Relaxed surfaces of PtN2 (Pa-3)

Miller indices refer to the conventional cell with roughly a = 4.8 Å. A slab's termination, or an adsorbate's site, needn't be the most stable one. Unless it was free, the lattice is the bulk crystal's, which may come from another functional.

A (100) slab (16 N and 8 Pt atoms), relaxed in r2SCAN with the first 12 atoms held:
24
Lattice="4.8205 0 0 0 4.8205 0 0 0 22.2691" pbc="T T F"
N 2.001 2.001 9.52
N 0.409 4.411 9.52
Pt 2.41 0 9.929
Pt 0 2.41 9.929
N 4.411 0.409 10.339
N 2.819 2.819 10.339
N 2.001 0.409 11.93
N 0.409 2.819 11.93
Pt 0 0 12.34
Pt 2.41 2.41 12.34
N 4.411 2.001 12.749
N 2.819 4.411 12.749
N 0.439 0.286 6.836
N 2.854 1.814 6.833
N 1.972 2.697 6.836
N 4.377 4.224 6.833
Pt 4.817 2.253 6.884
Pt 2.414 4.663 6.884
N 2.849 0.286 15.433
N 0.444 1.814 15.436
Pt 2.406 2.253 15.385
N 4.382 2.697 15.433
N 1.967 4.224 15.436
Pt 0.004 4.663 15.385
